Relaxed surfaces of Ca3Rb2Si4Te4O24 (R-3)

Miller indices refer to the conventional cell with roughly a = 5.0 Å, c = 64.8 Å. A slab's termination, or an adsorbate's site, needn't be the most stable one. Unless it was free, the lattice is the bulk crystal's, which may come from another functional.

A (0001) slab (3 Ca, 24 O, 2 Rb, 4 Si and 4 Te atoms), relaxed in r2SCAN+rVV10:
37
Lattice="4.956 0 0 -2.478 4.292 0 0 0 36.4016" pbc="T T F"
Rb 0 0 7.966
O 3.007 0.076 9.635
O 1.04 1.649 9.635
O 3.386 2.566 9.635
Si 2.478 1.431 10.679
Te 0 2.861 10.699
O 1.85 0.084 11.72
O 3.958 1.56 11.72
O 1.626 2.648 11.72
Ca 0 0 13.203
O 3.089 0.079 14.673
O 1.002 1.577 14.673
O 3.343 2.635 14.673
Si 2.478 1.431 15.698
Te 0 2.861 15.706
O 1.865 0.083 16.731
O 3.951 1.573 16.731
O 1.618 2.635 16.731
Ca 0 0 18.201
O 0.86 1.657 19.67
O -1.473 2.719 19.67
O 0.613 4.209 19.67
Te 2.478 1.431 20.695
Si 0 2.861 20.703
O -0.865 1.657 21.728
O 1.476 2.715 21.728
O -0.611 4.213 21.728
Ca 0 0 23.199
O 0.852 1.644 24.682
O -1.48 2.732 24.682
O 0.628 4.208 24.682
Te 2.478 1.431 25.703
Si 0 2.861 25.722
O -0.908 1.726 26.767
O 1.438 2.643 26.767
O -0.529 4.216 26.767
Rb 0 0 28.435

A (11-20) slab (15 Ca, 120 O, 10 Rb, 20 Si and 20 Te atoms), relaxed in r2SCAN+rVV10 with the first 61 atoms held:
185
Lattice="8.584 0 0 2.8613 21.618 0 0 0 27.9081" pbc="T T F"
O 2.94 13.053 11.995
O 8.501 1.469 12.089
O 8.501 6.477 12.105
O 2.941 18.091 12.087
O 5.949 1.469 12.336
O 5.935 6.477 12.329
O 5.497 18.091 12.341
O 5.417 13.053 12.387
O 2.719 1.469 12.481
O 2.732 6.477 12.473
O 8.811 13.053 12.524
O 8.731 18.091 12.478
O 6.927 8.565 12.906
O 4.435 20.149 12.949
O 7.006 3.527 12.952
O 1.736 8.565 13.043
O 4.422 15.141 12.957
O 1.657 3.527 13.089
O 9.802 15.141 13.101
O 9.789 20.149 13.094
O 4.213 3.527 13.343
O 7.236 15.141 13.326
O 7.237 20.149 13.341
O 4.213 8.565 13.435
Ca 0 0 13.954
Si 2.861 2.501 13.954
Te 5.723 2.493 13.954
Ca 8.584 4.995 13.954
Si 2.861 7.511 13.954
Te 5.723 7.503 13.954
Rb 8.584 10.251 13.954
Rb 2.861 11.367 13.954
Te 5.723 14.115 13.954
Si 8.584 14.107 13.954
Ca 2.861 16.623 13.954
Te 5.723 19.125 13.954
Si 8.584 19.117 13.954
O 7.232 13.053 14.473
O 4.209 1.469 14.567
O 4.209 6.477 14.582
O 7.233 18.091 14.565
O 1.657 1.469 14.814
O 1.643 6.477 14.807
O 9.788 18.091 14.819
O 9.709 13.053 14.865
O 7.011 1.469 14.959
O 7.024 6.477 14.951
O 4.519 13.053 15.002
O 4.439 18.091 14.956
O 2.714 3.527 15.43
O 2.635 8.565 15.384
O 8.714 15.141 15.435
O 8.727 20.149 15.427
O 6.028 8.565 15.521
O 5.949 3.527 15.567
O 5.51 15.141 15.579
O 5.497 20.149 15.572
O 8.505 3.527 15.821
O 2.944 15.141 15.804
O 2.945 20.149 15.819
O 8.505 8.565 15.913
Rb 8.834 7.516 5.94
O 6.667 7.419 7.48
O 2.023 7.216 7.685
Rb 2.706 12.924 7.712
O 6.985 3.429 7.942
O 4.492 15.152 7.939
O 4.481 20.085 7.932
O 1.714 3.305 8.103
O 9.72 15.124 8.106
O 9.735 20.123 8.153
O 4.217 8.493 8.433
O 4.215 3.774 8.45
O 7.209 20.57 8.572
O 7.212 15.706 8.757
Ca 8.856 4.825 8.912
O 7.288 13.345 8.889
Si 2.866 7.383 9.005
Te 5.707 7.462 9.011
Ca 2.657 16.586 9.05
Ca 11.338 21.494 8.954
Si 2.866 2.804 9.064
Te 5.707 2.782 9.053
Te 5.765 14.531 9.087
Si 8.579 14.6 9.088
Te 5.747 19.458 9.065
Si 8.574 19.587 9.081
O 7.301 18.322 9.305
O 4.179 1.599 9.375
O 4.22 6.348 9.515
O 1.735 1.448 9.905
O 4.644 13.186 9.922
O 9.574 13.198 9.856
O 9.711 18.163 9.886
O 6.923 1.525 9.968
O 1.726 6.282 10.012
O 6.992 6.413 10.018
O 4.541 18.169 9.954
O 2.574 8.499 10.297
O 6.046 8.575 10.511
O 2.741 3.582 10.591
O 8.746 15.3 10.642
O 8.721 20.276 10.637
O 5.93 3.597 10.732
Rb 7.557 11.216 10.716
O 2.947 15.125 10.827
O 5.503 15.257 10.792
O 5.5 20.24 10.752
O 8.507 3.511 10.851
O 8.504 8.52 10.88
O 2.948 20.148 10.863
Rb 4.172 10.445 11.067
Ca 4.278 0.134 11.445
Te 1.43 2.475 11.477
Si 7.158 2.505 11.485
Ca 4.265 5.071 11.546
Te 1.423 7.485 11.463
Si 7.172 7.497 11.47
Si 4.301 14.102 11.515
Te 10.012 14.099 11.497
Ca 7.168 16.727 11.487
Si 4.292 19.119 11.494
Te 10.016 19.126 11.494
Te 1.429 2.492 16.414
Si 7.153 2.499 16.414
Ca 4.277 4.891 16.421
Te 1.433 7.519 16.411
Si 7.145 7.516 16.393
Si 4.274 14.121 16.438
Te 10.023 14.133 16.445
Ca 7.181 16.547 16.362
Si 4.287 19.113 16.423
Te 10.016 19.143 16.431
Ca 7.167 21.484 16.463
Rb 7.273 11.173 16.841
O 8.497 1.47 17.045
O 2.941 13.098 17.029
O 5.943 6.361 17.116
O 8.498 6.493 17.081
O 2.938 18.106 17.057
O 5.946 1.378 17.156
Rb 3.889 10.402 17.192
O 5.515 18.021 17.176
O 2.725 1.342 17.271
O 2.7 6.318 17.267
O 8.705 18.036 17.317
O 5.399 13.043 17.397
O 8.871 13.119 17.612
O 4.453 15.205 17.89
O 9.719 15.336 17.896
O 4.523 20.093 17.94
O 6.905 3.449 17.954
O 1.735 3.455 18.022
O 6.801 8.432 17.986
O 9.71 20.17 18.003
O 1.871 8.42 18.052
O 7.225 15.27 18.394
O 7.266 20.019 18.533
O 4.144 3.296 18.603
Si 2.871 2.031 18.827
Te 5.699 2.16 18.843
Si 2.866 7.018 18.82
Te 5.68 7.087 18.822
Si 8.579 18.814 18.844
Ca 8.788 5.032 18.858
Te 5.738 14.156 18.898
Si 8.579 14.235 18.903
Te 5.738 18.836 18.855
Ca 0.107 0.124 18.955
O 4.158 8.273 19.019
Ca 2.589 16.793 18.996
O 4.233 5.912 19.151
O 4.236 1.048 19.336
O 7.228 13.125 19.475
O 7.23 17.844 19.458
O 1.71 1.495 19.755
O 1.726 6.494 19.802
O 9.731 18.313 19.805
O 6.964 1.533 19.976
O 6.953 6.466 19.969
O 4.46 18.189 19.966
Rb 8.739 8.694 20.196
O 9.423 14.402 20.223
O 4.778 14.199 20.428
Rb 2.611 14.102 21.968

A (2-1-13) slab (15 Ca, 120 O, 10 Rb, 20 Si and 20 Te atoms), relaxed in r2SCAN+rVV10 with the first 77 atoms held:
185
Lattice="8.584 0 0 -1.4307 21.7595 0 0 0 29.4701" pbc="T T F"
O 7.011 1.573 12.251
Te 1.431 14.305 12.275
Si 4.292 14.298 12.275
O -0.079 8.732 12.391
O 2.941 18.325 12.428
O 2.714 3.672 12.485
O 5.949 3.687 12.621
Rb 7.153 11.575 12.587
Rb 4.292 10.466 12.715
O 5.497 18.354 12.681
O 0.147 18.37 12.817
O -0.079 3.716 12.874
O 2.94 13.309 12.911
Te 1.431 7.737 13.027
Si 7.153 7.744 13.027
O 4.435 20.468 13.051
O 1.205 20.485 13.195
Ca 4.292 5.245 13.313
O 5.417 13.354 13.301
O 0.227 13.37 13.437
O -1.347 20.513 13.44
Te 1.431 2.759 13.598
Si 7.153 2.767 13.597
O 4.422 15.493 13.629
O -0.083 6.788 13.769
O 1.218 15.51 13.772
Ca 4.292 0.282 13.882
O 5.935 6.814 13.992
O 7.236 15.535 13.995
O 2.732 6.83 14.135
Si 0 19.557 14.167
Te 5.723 19.565 14.166
O -0.083 1.811 14.324
O 6.927 8.954 14.327
O 1.736 8.97 14.463
Ca 2.861 17.079 14.451
O 5.949 1.839 14.569
O 2.719 1.856 14.713
Si 0 14.58 14.737
Te 5.723 14.587 14.736
O 7.006 3.954 14.946
O 4.213 9.015 14.853
O 7.233 18.608 14.89
Rb 2.861 11.858 15.049
O 1.657 3.969 15.083
O 1.205 18.637 15.143
Rb 0 10.749 15.176
O 4.213 3.998 15.336
O 4.439 18.652 15.279
O 7.232 13.591 15.373
Si 2.861 8.026 15.488
Te 5.723 8.019 15.489
O 0.143 20.75 15.513
O 5.497 20.767 15.656
Ca 0 5.527 15.775
O 1.125 13.636 15.763
O 4.519 13.652 15.899
O 2.945 20.795 15.902
Si 2.861 3.05 16.059
Te 5.723 3.041 16.06
O 0.13 15.776 16.091
O 4.209 7.071 16.231
O 5.51 15.792 16.234
Ca 0 0.564 16.344
O 1.643 7.096 16.454
O 2.944 15.818 16.457
O 7.024 7.113 16.596
Te 1.431 19.847 16.628
Si 4.292 19.839 16.629
O 4.209 2.093 16.786
O 2.635 9.237 16.789
O 6.028 9.252 16.925
Ca 7.153 17.361 16.913
O 1.657 2.121 17.031
O 7.011 2.138 17.175
Te 1.431 14.869 17.198
Si 4.292 14.862 17.199
O 8.124 2.837 7.83
O 4.506 19.828 8.076
O 1.136 19.848 8.255
Te 1.497 2.166 8.626
O 4.49 14.911 8.645
O 7.226 20.342 8.615
Rb 2.75 12.661 8.688
O 1.141 14.882 8.796
Ca 2.753 21.179 8.937
Si 7.387 2.223 9.102
O 6.729 7.291 9.105
O 1.91 7.078 9.348
O 7.225 15.51 9.319
Te 5.764 19.33 9.287
Si -0.001 19.425 9.278
Rb 0.227 9.055 9.39
O 6.016 1.375 9.49
Ca 2.647 16.436 9.545
O 0.07 1.242 9.592
O 2.812 1.28 9.749
O 7.304 18.22 9.668
Te 5.776 14.415 9.844
Si 0.002 14.472 9.839
O 4.182 8.348 9.859
O 7.287 13.203 9.878
O 1.667 3.417 10.045
O 7.071 3.454 10.17
O 1.141 18.152 10.22
O 4.544 18.173 10.303
O 4.217 3.41 10.416
Si 2.854 7.329 10.581
Te 5.678 7.429 10.562
O 0.152 20.329 10.72
O 1 13.209 10.762
O 4.633 13.201 10.844
O 5.503 20.339 10.847
Ca 0.119 5.114 10.93
O 2.953 20.223 10.986
Si 2.884 2.487 11.135
Te 5.674 2.507 11.191
O 4.219 6.325 11.154
O 0.159 15.393 11.282
O 5.513 15.358 11.442
O 2.951 15.243 11.491
Ca 0.045 0.055 11.626
O 1.765 6.363 11.741
O 6.985 6.514 11.698
O 2.56 8.615 11.715
Te 1.434 19.277 11.729
Si 4.296 19.279 11.732
O 4.22 1.476 11.856
O 6.055 8.703 11.912
O 1.677 1.58 12.061
Ca 7.164 16.866 12.069
O 2.782 4.182 17.391
O 6.018 4.329 17.402
O -0.101 9.318 17.417
O 2.935 18.897 17.364
O 5.504 18.859 17.502
O 0.105 18.874 17.626
O -0.002 4.315 17.733
Si 7.132 8.266 17.938
O 2.945 13.909 17.887
Te 1.442 8.278 17.951
O 4.509 20.99 17.999
O 1.099 21.037 18.057
Rb 7.323 11.89 18.173
O 5.42 13.898 18.267
Si 7.279 3.446 18.443
Rb 3.928 11.098 18.474
O 0.284 14.013 18.478
O 4.465 16.102 18.516
O 1.13 16.247 18.491
Te 1.526 3.283 18.636
Ca 4.141 0.837 18.681
Ca 4.303 5.29 18.717
O 5.929 7.149 18.728
O -0.092 7.337 18.707
O -1.33 21.025 18.65
O 2.771 7.193 18.85
O 7.224 16.24 19.013
Si -0.022 19.831 19.06
Te 5.727 19.88 19.075
O -0.103 2.474 19.247
O 6.736 9.302 19.437
O 2.74 2.193 19.506
O 1.875 9.322 19.499
Ca 2.557 17.798 19.479
O 6.036 3.141 19.627
Te 5.748 15.173 19.637
Si 0.005 15.285 19.627
O 7.212 18.918 19.74
O 6.755 4.492 19.773
O 1.773 4.688 19.83
O 1.131 19.424 20.06
O 7.25 14.241 20.338
O 4.452 19.359 20.251
Si 2.866 7.909 20.377
Te 5.666 7.974 20.379
Ca 0.172 5.959 20.559
O 4.145 9.147 20.556
O 4.234 6.768 20.756
O 0.86 15.629 20.907
O 4.776 15.372 21.148
O 1.723 7.508 21.398
O 6.921 7.533 21.615
Rb 0.155 9.671 21.624
Rb 2.604 15.309 22.689

A (11-26) slab (15 Ca, 120 O, 10 Rb, 20 Si and 20 Te atoms), relaxed in r2SCAN+rVV10 with the first 69 atoms held:
185
Lattice="8.584 0 0 2.8613 22.1788 0 0 0 28.6073" pbc="T T F"
Rb 7.153 10.526 12.013
O 5.51 14.395 12.025
O 4.213 2.466 12.081
O 4.439 17.41 12.077
O 2.944 14.345 12.244
Si 2.861 1.331 12.447
Te 5.723 1.323 12.445
Si 4.292 13.197 12.625
Te 10.015 13.204 12.627
O 4.209 0.187 12.814
O 6.927 7.475 12.781
O 1.736 7.445 12.914
O 2.94 12.053 12.895
Ca 8.584 3.761 13.005
O 8.727 19.311 12.996
O 1.657 0.132 13.055
O 5.497 19.278 13.137
O 7.011 0.099 13.196
Ca 7.153 15.649 13.187
O 4.213 7.357 13.297
O 5.417 11.966 13.278
O 8.811 11.935 13.411
O 2.945 19.223 13.378
Si 2.861 6.213 13.567
Te 5.723 6.206 13.565
Si 4.292 18.079 13.745
Te 10.015 18.087 13.747
O 4.209 5.065 13.948
O 2.714 2 14.115
O 2.941 16.944 14.111
O 5.949 1.97 14.248
O 1.643 5.015 14.167
Rb 8.584 8.884 14.179
O 7.024 4.983 14.307
O 4.422 13.874 14.3
Ca 7.153 20.518 14.304
Rb 2.861 9.972 14.428
O 9.802 13.841 14.44
O 5.497 16.887 14.359
O 8.505 1.913 14.497
O 8.731 16.856 14.493
O 7.236 13.791 14.659
Te 1.431 0.769 14.861
Si 7.153 0.777 14.863
Si 8.584 12.643 15.041
Te 5.723 12.65 15.042
O 2.635 6.922 15.196
O 11.362 21.812 15.229
O 6.028 6.891 15.329
O 7.232 11.5 15.311
Ca 4.292 3.208 15.42
O 4.435 18.757 15.412
O 8.81 21.757 15.47
Ca 2.861 15.095 15.603
O 9.789 18.725 15.552
O 5.58 21.725 15.611
O 8.505 6.803 15.712
O 9.709 11.412 15.693
O 4.519 11.381 15.827
O 7.237 18.669 15.793
Te 1.431 5.652 15.98
Si 7.153 5.66 15.982
Te 5.723 17.534 16.162
Si 8.584 17.526 16.16
O 8.501 4.512 16.363
O 7.006 1.446 16.53
O 7.233 16.39 16.526
O 5.935 4.461 16.582
Rb 4.292 8.33 16.594
O 6.665 7.502 7.329
O 1.694 6.899 7.537
Rb 8.81 9.097 8.091
O 8.814 20.402 8.105
Ca 8.68 5.135 8.287
O 4.014 8.139 8.258
O 5.399 20.339 8.276
Rb 2.677 12.835 8.554
Si 2.759 6.889 8.721
Te 5.584 7.171 8.737
O 4.181 5.846 8.882
O 2.973 18.265 8.925
O 2.946 20.635 8.864
O 2.612 2.812 8.971
Si 4.32 19.521 9.105
Te 10.044 19.489 9.073
O 6.085 2.903 9.193
O 4.541 14.688 9.15
Ca 7.027 21.355 9.286
O 6.903 5.962 9.52
O 9.742 14.752 9.481
O 1.768 5.615 9.62
O 5.318 18.067 9.572
O 8.541 3.229 9.697
O 8.947 18.035 9.7
O 7.313 12.764 9.989
Te 1.419 2.03 10.091
Si 7.109 2.133 10.129
O 2.484 7.833 10.138
O 7.229 15.139 10.096
O 8.432 0.918 10.18
Te 5.782 13.935 10.237
Ca 4.47 4.015 10.338
Si 8.593 14.053 10.333
O 5.942 8.001 10.399
Ca 2.655 16.278 10.438
O 6.003 0.754 10.64
O 8.476 7.776 10.712
O 2.645 0.687 10.757
O 4.443 19.959 10.776
O 4.607 12.51 10.891
O 9.623 12.569 10.857
O 7.246 19.757 10.941
O 9.79 19.939 10.892
Te 1.403 6.634 11.208
Si 7.111 6.721 11.164
Rb 3.906 9.779 11.241
Te 5.73 18.605 11.329
Si 8.594 18.629 11.333
O 8.43 5.582 11.613
O 5.877 5.585 11.736
O 7.266 17.504 11.72
O 6.99 2.658 11.764
O 1.662 2.586 11.876
Ca 2.873 21.11 11.938
O 2.757 5.515 11.953
O 8.7 14.47 12.002
O 9.816 17.436 11.952
O 2.745 4.386 16.605
O 1.629 1.421 16.655
O 8.688 13.341 16.655
O 9.783 16.271 16.731
Ca 2.849 19.925 16.67
O 4.455 16.199 16.843
O 4.18 1.352 16.887
O 5.569 13.271 16.871
O 3.015 13.274 16.995
Si 2.851 0.227 17.274
Te 5.716 0.252 17.278
Rb 7.539 9.077 17.366
Si 4.334 12.135 17.444
Te 10.042 12.223 17.399
O 1.822 6.287 17.75
O 6.838 6.347 17.716
O 4.517 21.096 17.716
O 7.061 21.278 17.667
O 9.864 21.077 17.832
O 2.969 11.081 17.895
O 8.8 18.169 17.85
O 5.442 18.102 17.967
Ca 8.79 2.579 18.169
O 5.504 10.856 18.208
Si 2.852 4.803 18.274
Ca 6.975 14.841 18.269
Te 5.664 4.922 18.37
O 3.013 17.938 18.427
O 4.216 3.717 18.511
O 8.961 11.024 18.47
Si 4.337 16.723 18.478
Te 10.026 16.826 18.516
O 4.133 6.092 18.618
O 2.499 0.822 18.908
O 2.904 15.627 18.91
O 6.128 0.79 19.035
O 9.677 13.241 18.987
O 1.703 4.104 19.127
O 4.542 12.894 19.088
Ca 7.28 19.68 19.321
O 5.36 15.953 19.414
O 6.904 4.168 19.457
Te 4.263 21.546 19.535
Si 9.987 21.514 19.502
O 8.834 16.044 19.636
O 8.472 0.592 19.682
O 7.265 13.011 19.725
O 2.777 20.4 19.743
Te 5.862 11.686 19.87
Si 8.687 11.967 19.886
Rb 8.768 6.022 20.054
O 7.432 10.717 20.349
Ca 2.766 13.722 20.32
O 8.908 20.696 20.331
Rb 2.635 9.759 20.517
O 5.493 20.634 20.502
O 9.751 11.957 21.071
O 4.78 11.354 21.278

A (11-23) slab (15 Ca, 120 O, 10 Rb, 20 Si and 20 Te atoms), relaxed in r2SCAN+rVV10 with the first 75 atoms held:
185
Lattice="8.584 0 0 -1.4307 21.7595 0 0 0 29.4405" pbc="T T F"
O 0.13 13.745 12.311
Te 1.431 6.043 12.432
Si 7.153 6.051 12.433
O 7.07 21.738 12.354
O 5.51 13.729 12.454
O 4.518 21.71 12.599
Rb 4.292 8.773 12.745
O 2.944 13.703 12.677
O 1.288 21.693 12.743
O -0.083 4.952 12.939
Rb 7.153 9.882 12.872
O 0.143 18.722 12.874
O 5.497 18.705 13.017
O 5.935 4.927 13.162
Te 1.431 12.612 13.185
Si 4.292 12.604 13.184
O 2.732 4.91 13.305
O 2.945 18.677 13.263
O 7.006 1.925 13.445
Ca 7.153 15.104 13.47
O 1.657 1.909 13.581
O 2.94 11.498 13.579
O 4.213 1.88 13.834
Te 1.431 17.589 13.755
Si 4.292 17.581 13.754
O 6.927 6.936 13.973
O 5.417 11.453 13.969
Ca 7.153 20.066 14.039
O 1.736 6.92 14.109
O 0.227 11.438 14.105
O 2.941 16.493 14.244
Si 2.861 0.792 14.324
Te 5.723 0.784 14.323
O 4.213 6.875 14.499
O 5.497 16.464 14.497
Ca 0 3.269 14.608
O 0.147 16.449 14.633
O 4.422 13.463 14.773
O 2.778 21.456 14.815
Si 2.861 5.769 14.894
Te 5.723 5.761 14.894
O 1.218 13.447 14.916
O 7.236 13.421 15.139
O 0.226 21.427 15.061
Rb 0 8.491 15.206
O 5.58 21.411 15.204
Rb 2.861 9.6 15.334
O 4.435 18.44 15.336
O 4.209 4.67 15.401
O 1.205 18.423 15.479
O 1.643 4.644 15.624
Si 0 12.322 15.646
Te 5.723 12.33 15.646
O 7.237 18.395 15.725
O 7.024 4.628 15.767
O 2.714 1.642 15.907
Ca 2.861 14.822 15.932
O 5.949 1.627 16.043
O 7.232 11.216 16.041
Si 0 17.299 16.216
Te 5.723 17.307 16.217
O -0.079 1.598 16.296
O 2.635 6.653 16.435
O 1.125 11.171 16.431
Ca 2.861 19.784 16.501
O 6.028 6.638 16.571
O 4.519 11.155 16.567
O 7.233 16.211 16.706
Te 1.431 0.502 16.785
Si 7.153 0.51 16.786
O -0.079 6.593 16.961
O 1.205 16.182 16.959
Ca 4.292 2.987 17.07
O 4.439 16.166 17.095
O 0.13 13.181 17.235
Rb 0.262 6.947 6.986
O 0.205 19.197 7.903
O 5.388 19.18 8.096
O 6.991 2.446 8.471
O 6.676 6.441 8.462
O 1.736 2.32 8.615
O 2.026 6.338 8.674
O 2.926 19.551 8.69
O 2.96 17.185 8.91
Te 1.446 18.409 8.957
Si 4.306 18.455 8.998
Ca 7.009 20.335 8.978
O 4.232 2.739 9.066
Rb 2.717 11.346 9.399
Te 5.718 1.647 9.483
Si 2.873 1.68 9.504
O 4.184 0.443 9.618
Ca 0.264 3.686 9.572
O 4.242 7.448 9.569
O 4.476 13.594 9.59
O 5.291 17.05 9.629
O 1.143 13.594 9.791
O 0.375 17.014 9.76
Si 2.882 6.293 9.989
Te 5.717 6.33 9.984
O 1.761 0.236 10.167
O 6.916 0.284 10.248
O 4.22 5.181 10.355
O 7.229 14.153 10.376
Ca 2.524 15.271 10.54
O 4.429 19.067 10.617
O 7.279 11.795 10.658
Te 5.764 13.018 10.73
O 1.188 19.056 10.717
O 1.73 5.049 10.838
Si -0.002 13.044 10.753
O 7.233 18.88 10.779
O 6.983 5.151 10.874
O 2.742 2.26 11.123
O 5.937 2.25 11.256
Si 0.002 17.82 11.3
Te 5.71 17.786 11.306
O -0.074 2.151 11.362
O 2.612 7.197 11.446
Ca 2.852 20.466 11.439
O 1.032 11.703 11.544
O 6.051 7.22 11.634
O 4.609 11.703 11.605
Te 1.432 1.04 11.847
O 7.257 16.748 11.828
Si 7.159 1.067 11.855
O -0.079 7.145 12.017
O 1.215 16.709 12.07
Ca 4.263 3.619 12.155
O 4.433 16.685 12.225
Te 1.431 5.5 17.332
Si 7.152 5.498 17.308
O 7.064 21.193 17.326
O 5.573 13.15 17.41
O 4.524 21.086 17.436
O 3.02 13.162 17.547
O 1.283 21.035 17.555
O 5.953 4.31 17.942
O -0.09 4.42 17.91
O 0.204 18.174 17.857
O 5.473 18.145 17.961
O 2.697 4.236 18.078
Te 1.472 12.139 18.052
Si 4.341 12.081 18.088
Rb 4.144 8.135 18.171
Rb 7.454 9.162 18.171
O 6.909 1.317 18.432
O 1.734 1.298 18.499
O 3.015 18.048 18.476
Ca 6.947 14.861 18.597
Si 4.356 16.858 18.649
O 2.988 11.069 18.676
Te 1.448 16.924 18.665
O 4.143 1.117 19.049
O 6.794 6.289 19.024
O 5.501 10.904 19.023
O 1.865 6.245 19.067
Ca 7.258 19.699 19.081
O 2.921 15.797 19.194
Si 1.427 21.603 19.159
Te 4.263 21.718 19.183
O 0.394 11.075 19.276
Ca 0.2 2.741 19.474
O 1.125 13.33 19.533
O 2.795 20.577 19.588
Si 2.856 4.778 19.691
Te 5.681 4.86 19.712
O 4.551 13.038 19.653
O 5.381 16.183 19.658
O 4.234 3.661 19.91
O 0.269 16.268 19.877
O 4.148 6.021 20.027
O 0.277 20.963 20.042
O 5.525 20.969 20.249
O 7.275 13.222 20.257
O 1.723 4.132 20.606
Te 5.866 11.931 20.57
Si 0.113 12.204 20.556
O 6.942 4.101 20.786
Ca 2.781 14.032 20.754
O 7.428 11.023 21.167
Rb 0.144 6.165 21.272
Rb 2.606 10.163 21.527
O 1.14 12.346 21.767
O 4.789 11.769 22.013

A (1 0 -1 10) slab (9 Ca, 72 O, 6 Rb, 12 Si and 12 Te atoms), relaxed in r2SCAN+rVV10 with the first 46 atoms held:
111
Lattice="4.956 0 0 0 25.9233 0 0 0 27.3531" pbc="T T F"
O 0.611 1.621 11.529
Te 0 14.81 11.473
Rb 0 19.611 11.727
O 1.618 4.295 11.841
O 3.331 13.837 11.862
O 1.481 24.266 11.922
O 4.437 16.529 12.146
Te 0 3.316 12.218
O 0.911 21.975 12.245
Ca 2.478 0.44 12.406
O 3.091 8.245 12.487
O 3.954 10.785 12.598
Si 0 23.475 12.601
O 3.951 4.881 12.727
O 3.343 2.579 12.977
Si 2.478 9.849 13.041
O 3.526 22.471 12.994
Ca 0 6.974 13.228
O 4.328 25.081 13.154
O 0.628 14.79 13.302
Si 2.478 4.098 13.416
O 1.613 11.369 13.479
O 1.43 17.4 13.463
O 1.005 9.067 13.73
O 1.002 3.162 13.859
Si 0 16.396 13.855
O 1.865 5.703 13.969
Ca 2.478 13.508 14.051
Te 0 10.632 14.238
O 4.045 17.896 14.212
O 0.519 23.342 14.31
O 3.475 15.605 14.534
O 1.625 0.111 14.594
O 3.338 9.653 14.615
Rb 0 20.26 14.729
O 4.345 12.327 14.927
Te 0 25.061 14.983
O 3.089 3.989 15.108
Te 2.478 17.179 15.053
Rb 2.478 21.98 15.306
O 4.096 6.664 15.42
O 0.853 16.206 15.442
O 3.959 0.712 15.502
O 1.959 18.897 15.725
Te 2.478 5.684 15.797
O 3.389 24.344 15.824
O 2.86 25.29 7.88
O 3.99 1.935 8.32
O 3.807 21.978 8.274
O 1.849 19.966 8.66
Te 2.471 0.888 8.793
Ca 4.764 23.856 8.762
O 0.447 6.017 8.877
Rb 2.728 17.386 8.885
Si 2.619 21.27 9.037
O 1.429 2.495 9.082
O 1.398 8.397 9.104
O 0.769 0.22 9.407
Ca 2.204 4.82 9.548
O 2.866 12.586 9.543
O 1.708 22.712 9.62
Si 0.058 7.347 9.684
Si 4.908 1.769 9.822
O 4.098 8.923 9.826
O 3.914 14.936 9.858
O 3.431 6.683 10.261
O 3.454 0.801 10.398
O 4.331 3.352 10.405
Ca 4.615 11.329 10.356
Si 2.512 13.906 10.385
O 1.568 15.365 10.466
Te 2.465 8.307 10.642
O 3.044 21.026 10.724
O 4.077 23.704 11.021
O 0.936 13.165 11.108
O 0.881 7.287 11.201
O 1.887 9.999 11.361
Te 2.465 22.698 11.404
Ca 4.95 2.816 15.86
O 0.547 10.565 16.11
O 1.444 13.148 16.079
Si 2.468 25.779 16.131
O 1.521 7.275 16.275
Si 4.948 12.17 16.617
O 1.043 24.896 16.61
O 1.865 1.558 16.71
O 0.865 5.023 16.715
Ca 2.914 9.155 16.824
Si 4.911 6.567 16.882
O 3.099 17.173 16.912
O 3.882 19.886 17.001
O 4.117 13.725 17.065
O 3.495 5.473 17.403
O 3.465 11.456 17.397
Si 2.479 18.798 17.424
Ca 0.059 15.882 17.535
Te 2.411 13.058 17.676
O 1.584 20.319 17.778
O 4.55 7.778 17.851
O 3.072 25.702 17.966
O 4.284 2.526 18.102
O 0.889 12.032 18.168
O 0.991 18.032 18.182
Te 2.761 1.577 18.366
Te 4.916 19.633 18.543
O 2.015 14.609 18.553
O 3.36 18.615 18.978
Rb 2.367 22.757 18.96
Rb 0.289 4.617 19.533
O 4.76 21.023 19.703
O 1.883 2.189 19.827
